Relaxed structures: Fm-3m Cu(100) on P63/mmc NiSb(10-10)

6 cells of Cu(100) on 2 of NiSb(10-10), with [011] along [0001]; the film is strained by +3.4% and +1.1% in the plane and −3.3% along its normal. The learned potential PET-MAD placed the film on the substrate, for up to three pairs of terminations. DFT then relaxed up to 6 Å on each side of the interface, with the rest of the substrate held and the rest of the film rigid, and the same atoms of each slab alone.

The interface (Cu42Ni16Sb16), relaxed in r2SCAN+rVV10:
74
Lattice="0 5.1015 0 -7.8296 0 0 0 0 38.4" pbc="T T F"
Sb -7.829 1.274 7.124
Sb -3.914 1.274 7.124
Ni -5.874 0.03 8.284
Ni -1.959 0.03 8.284
Ni -5.872 2.518 8.283
Ni -1.957 2.518 8.283
Sb -3.916 3.825 9.207
Sb -0.001 3.825 9.207
Sb -5.872 1.275 10.483
Sb -1.958 1.275 10.483
Ni -3.914 2.559 11.558
Ni 0 2.559 11.558
Ni -3.915 5.094 11.557
Ni -0.001 5.094 11.557
Sb -5.872 3.826 12.677
Sb -1.957 3.826 12.677
Sb -3.915 1.275 13.808
Sb 0 1.275 13.808
Ni -5.864 2.554 14.929
Ni -1.97 2.555 14.934
Ni -5.864 5.1 14.929
Ni -1.97 5.099 14.934
Sb -0.001 3.827 16.011
Sb -3.921 3.827 16.075
Sb -5.864 1.277 17.201
Sb -1.989 1.277 17.208
Ni -0.004 0.018 18.222
Ni -0.004 2.537 18.223
Ni -3.938 0.009 18.32
Ni -3.938 2.545 18.321
Sb -1.913 3.828 19.237
Sb -5.95 3.829 19.305
Cu -7.633 0.055 20.971
Cu -7.633 2.508 20.972
Cu -4.86 0.069 21.153
Cu -4.859 2.495 21.156
Cu -2.38 0.062 21.295
Cu -2.379 2.504 21.299
Cu -6.299 1.282 22.802
Cu -6.288 3.834 22.769
Cu -0.968 1.282 22.875
Cu -3.686 3.834 22.938
Cu -0.981 3.834 22.853
Cu -3.688 1.282 22.953
Cu -7.551 0.001 24.595
Cu -5 0.004 24.596
Cu -2.326 0.005 24.59
Cu -7.551 2.565 24.595
Cu -4.999 2.562 24.596
Cu -2.326 2.561 24.589
Cu -6.264 1.283 26.323
Cu -3.654 1.283 26.323
Cu -1.044 1.283 26.323
Cu -6.264 3.834 26.323
Cu -3.654 3.834 26.323
Cu -1.044 3.834 26.323
Cu -7.569 0.008 28.017
Cu -4.959 0.008 28.017
Cu -2.349 0.008 28.017
Cu -7.569 2.559 28.017
Cu -4.959 2.559 28.017
Cu -2.349 2.559 28.017
Cu -6.265 1.282 29.743
Cu -3.655 1.282 29.743
Cu -1.045 1.282 29.743
Cu -6.265 3.832 29.743
Cu -3.655 3.832 29.743
Cu -1.045 3.832 29.743
Cu -7.569 0.006 31.404
Cu -4.959 0.006 31.404
Cu -2.349 0.006 31.404
Cu -7.569 2.557 31.404
Cu -4.959 2.557 31.404
Cu -2.349 2.557 31.404

The strained slab of Fm-3m Cu(100) alone (Cu42), relaxed in r2SCAN+rVV10:
42
Lattice="0 5.1015 0 -7.8296 0 0 0 0 24" pbc="T T F"
Cu -7.588 0.01 6.881
Cu -4.978 0.01 6.881
Cu -2.368 0.01 6.881
Cu -7.588 2.561 6.881
Cu -4.978 2.561 6.881
Cu -2.368 2.561 6.881
Cu -6.283 1.286 8.536
Cu -3.673 1.286 8.537
Cu -1.063 1.286 8.537
Cu -6.283 3.837 8.536
Cu -3.673 3.837 8.537
Cu -1.063 3.837 8.537
Cu -7.588 0.011 10.265
Cu -4.978 0.011 10.264
Cu -2.368 0.011 10.265
Cu -7.588 2.561 10.265
Cu -4.978 2.561 10.264
Cu -2.368 2.561 10.265
Cu -6.283 1.286 12.001
Cu -3.673 1.286 12.001
Cu -1.063 1.286 12.001
Cu -6.283 3.837 12.001
Cu -3.673 3.837 12.001
Cu -1.063 3.837 12.001
Cu -7.588 0.011 13.694
Cu -4.978 0.011 13.694
Cu -2.368 0.011 13.694
Cu -7.588 2.562 13.694
Cu -4.978 2.562 13.694
Cu -2.368 2.562 13.694
Cu -6.284 1.284 15.421
Cu -3.674 1.284 15.421
Cu -1.064 1.284 15.421
Cu -6.284 3.835 15.421
Cu -3.674 3.835 15.421
Cu -1.064 3.835 15.421
Cu -7.588 0.009 17.082
Cu -4.978 0.009 17.082
Cu -2.368 0.009 17.082
Cu -7.588 2.56 17.082
Cu -4.978 2.56 17.082
Cu -2.368 2.56 17.082
